Relaxed structures: Al3Sc(111) on Ti-ended Ti2AlN(0001) (211 MAX structure)

The metal film is strained to fit the substrate, and the learned potential PET-MAD placed it. DFT then relaxed the substrate's upper half and the film's two nearest planes, with the rest of the film rigid.

The substrate's slab alone (30 Al, 30 N and 60 Ti atoms), relaxed in r2SCAN+rVV10:
120
Lattice="-10.3983 -2.5729 0 2.971 -10.2916 0 0 0 31.9074" pbc="T T F"
Al -7.427 -11.149 5.5
Al -4.456 -11.149 5.5
Al -1.485 -11.149 5.5
Al -5.942 -8.576 5.5
Al -2.971 -8.576 5.5
Al 0 -8.576 5.5
Al -7.427 -6.003 5.5
Al -4.456 -6.003 5.5
Al -1.485 -6.003 5.5
Al 1.486 -6.003 5.5
Al -8.913 -3.431 5.5
Al -5.942 -3.431 5.5
Al -2.971 -3.431 5.5
Al 0 -3.431 5.5
Al -1.485 -0.858 5.5
Ti -5.942 -12.007 7.725
Ti -7.427 -9.434 7.725
Ti -4.456 -9.434 7.725
Ti -1.485 -9.434 7.725
Ti 1.486 -9.434 7.725
Ti -8.913 -6.861 7.725
Ti -5.942 -6.861 7.725
Ti -2.971 -6.861 7.725
Ti 0 -6.861 7.725
Ti -7.427 -4.288 7.725
Ti -4.456 -4.288 7.725
Ti -1.485 -4.288 7.725
Ti -5.942 -1.715 7.725
Ti -2.971 -1.715 7.725
Ti 0 -1.715 7.725
N -5.942 -10.292 8.906
N -2.971 -10.292 8.906
N 0 -10.292 8.906
N -7.427 -7.719 8.906
N -4.456 -7.719 8.906
N -1.485 -7.719 8.906
N 1.486 -7.719 8.906
N -8.913 -5.146 8.906
N -5.942 -5.146 8.906
N -2.971 -5.146 8.906
N 0 -5.146 8.906
N -7.427 -2.573 8.906
N -4.456 -2.573 8.906
N -1.485 -2.573 8.906
N 0 0 8.906
Ti -7.427 -11.149 10.068
Ti -4.456 -11.149 10.068
Ti -1.485 -11.149 10.068
Ti -5.942 -8.576 10.068
Ti -2.971 -8.576 10.068
Ti 0 -8.576 10.068
Ti -7.427 -6.003 10.068
Ti -4.456 -6.003 10.068
Ti -1.485 -6.003 10.068
Ti 1.486 -6.003 10.068
Ti -8.913 -3.431 10.068
Ti -5.942 -3.43 10.068
Ti -2.971 -3.43 10.068
Ti 0 -3.43 10.068
Ti -1.486 -0.858 10.068
Al -5.942 -12.007 12.303
Al -7.427 -9.434 12.303
Al -4.456 -9.434 12.303
Al -1.485 -9.434 12.303
Al 1.486 -9.434 12.303
Al -8.913 -6.861 12.303
Al -5.942 -6.861 12.303
Al -2.971 -6.861 12.303
Al 0 -6.861 12.303
Al -7.427 -4.288 12.303
Al -4.456 -4.288 12.303
Al -1.485 -4.288 12.303
Al -5.942 -1.715 12.303
Al -2.971 -1.715 12.303
Al 0 -1.715 12.303
Ti -7.429 -11.151 14.547
Ti -4.458 -11.151 14.547
Ti -1.487 -11.151 14.547
Ti -5.944 -8.578 14.547
Ti -2.973 -8.578 14.547
Ti -0.002 -8.578 14.547
Ti -7.429 -6.005 14.547
Ti -4.458 -6.005 14.547
Ti -1.487 -6.005 14.547
Ti 1.484 -6.005 14.547
Ti -8.915 -3.432 14.547
Ti -5.944 -3.432 14.547
Ti -2.973 -3.432 14.547
Ti -0.002 -3.432 14.547
Ti -1.487 -0.859 14.547
N -5.944 -10.293 15.709
N -2.973 -10.293 15.709
N -0.002 -10.293 15.709
N -7.429 -7.721 15.709
N -4.459 -7.721 15.709
N -1.488 -7.721 15.709
N 1.483 -7.721 15.709
N -8.915 -5.148 15.709
N -5.944 -5.148 15.709
N -2.973 -5.148 15.709
N -0.002 -5.148 15.709
N -7.429 -2.575 15.709
N -4.459 -2.575 15.709
N -1.488 -2.575 15.709
N -0.002 -0.002 15.709
Ti -5.944 -12.009 16.838
Ti -7.429 -9.436 16.838
Ti -4.458 -9.436 16.838
Ti -1.487 -9.436 16.838
Ti 1.484 -9.436 16.838
Ti -8.915 -6.863 16.838
Ti -5.944 -6.863 16.838
Ti -2.973 -6.863 16.838
Ti -0.002 -6.863 16.838
Ti -7.429 -4.29 16.838
Ti -4.458 -4.29 16.838
Ti -1.487 -4.29 16.838
Ti -5.944 -1.717 16.838
Ti -2.973 -1.717 16.838
Ti -0.002 -1.717 16.838

The strained film alone (48 Al and 16 Sc atoms), relaxed in r2SCAN+rVV10:
64
Lattice="-10.3983 -2.5729 0 2.971 -10.2916 0 0 0 31.9074" pbc="T T F"
Al -3.634 -9.414 19.037
Al 1.453 -8.146 18.977
Al -4.489 -6.86 18.977
Al 0.822 -5.554 19.037
Al -5.12 -4.268 19.037
Al -0.033 -3 18.977
Al -5.974 -1.714 18.977
Al -0.664 -0.408 19.037
Sc -5.94 -11.289 19.148
Al -0.94 -10.051 19.122
Al -6.882 -8.764 19.122
Sc -1.484 -7.43 19.148
Sc -7.426 -6.143 19.148
Al -2.426 -4.905 19.122
Al -8.368 -3.619 19.122
Sc -2.969 -2.284 19.148
Al -4.194 -10.93 21.438
Al -7.314 -10.289 21.447
Al 0.262 -7.071 21.438
Al -2.858 -6.429 21.447
Al -5.68 -5.784 21.438
Al -8.8 -5.143 21.447
Al -1.223 -1.925 21.438
Al -4.343 -1.284 21.447
Sc 0.89 -9.675 21.483
Al -2.071 -9 21.468
Sc -5.052 -8.389 21.483
Al -8.013 -7.713 21.468
Sc -0.596 -4.529 21.483
Al -3.556 -3.854 21.468
Sc -6.538 -3.243 21.483
Al -9.498 -2.568 21.468
Sc -2.575 -10.53 23.846
Al -5.546 -9.887 23.846
Al 2.624 -9.244 23.846
Al -0.347 -8.601 23.846
Al -3.318 -7.957 23.846
Al -6.288 -7.314 23.846
Sc 1.882 -6.671 23.846
Al -1.089 -6.028 23.846
Sc -4.06 -5.384 23.846
Al -7.031 -4.741 23.846
Al 1.139 -4.098 23.846
Al -1.832 -3.455 23.846
Al -4.803 -2.811 23.846
Al -7.774 -2.168 23.846
Sc 0.396 -1.525 23.846
Al -2.575 -0.882 23.846
Sc -6.041 -11.388 26.201
Al -0.842 -10.101 26.201
Al -3.813 -9.458 26.201
Al -6.784 -8.815 26.201
Al 1.386 -8.172 26.201
Sc -1.584 -7.528 26.201
Al -4.555 -6.885 26.201
Sc -7.526 -6.242 26.201
Al 0.644 -5.599 26.201
Al -2.327 -4.956 26.201
Al -5.298 -4.312 26.201
Al -8.269 -3.669 26.201
Al -0.099 -3.026 26.201
Sc -3.07 -2.383 26.201
Al -6.041 -1.739 26.201
Al -0.842 -0.453 26.201
